Relaxed point defects in BaIrGe3 (Cmmm)

Each is one defect in a periodic cell, named by the atoms that it adds and removes. Nearby atoms may have rearranged, and its site needn't be the most stable one. Unless it was free, the lattice is the bulk crystal's, which may come from another functional.

One Ba vacancy (Ba9Ge30Ir10), relaxed in r2SCAN:
49
Lattice="-8.9172 0 4.5895 -4.4586 0 -9.1789 -6.6879 -11.1567 0" pbc="T T T"
Ge -10.989 -9.929 -6.903
Ba -8.855 -7.26 -6.883
Ba -6.754 -3.856 -6.897
Ge -9.075 -1.279 -6.898
Ge -4.617 -1.228 -6.871
Ge -9.311 -4.558 -4.923
Ge -11.237 -1.315 -4.776
Ge -6.687 -1.215 -4.704
Ge -13.289 -9.914 -4.613
Ge -8.874 -9.926 -4.633
Ir -15.541 -8.906 -4.605
Ir -11.082 -8.822 -4.623
Ge -6.473 -6.465 -4.572
Ge -11.189 -6.316 -4.619
Ge -13.304 -4.799 -4.641
Ir -13.451 -2.342 -4.561
Ir -4.473 -2.344 -4.582
Ir -8.983 -2.224 -4.583
Ge -17.814 -9.965 -4.48
Ge -15.379 -6.468 -4.543
Ba -8.867 -7.295 -2.387
Ba -6.799 -3.755 -2.417
Ge -15.658 -9.929 -2.278
Ge -10.949 -9.943 -2.316
Ba -13.256 -7.498 -2.272
Ba -11.196 -3.714 -2.279
Ge -8.95 -1.219 -2.257
Ge -4.51 -1.23 -2.332
Ge -8.867 -9.908 -0.142
Ir -15.528 -8.895 0.047
Ir -11.103 -8.855 0.014
Ir -6.639 -8.815 -0.01
Ge -11.102 -6.368 0
Ge -6.727 -6.314 -0.028
Ge -13.349 -4.842 0.001
Ir -8.987 -2.31 0.022
Ir -4.515 -2.247 -0.031
Ge -13.308 -9.957 0.082
Ge -8.878 -4.73 0.111
Ge -11.196 -1.251 0.058
Ge -2.258 -1.22 0.061
Ge -4.847 -4.581 0.243
Ge -6.756 -1.314 0.179
Ba -8.837 -7.413 2.238
Ge -15.595 -9.96 2.332
Ge -11.118 -9.955 2.275
Ge -8.786 -1.321 2.327
Ba -13.285 -7.371 2.418
Ba -11.203 -3.806 2.398
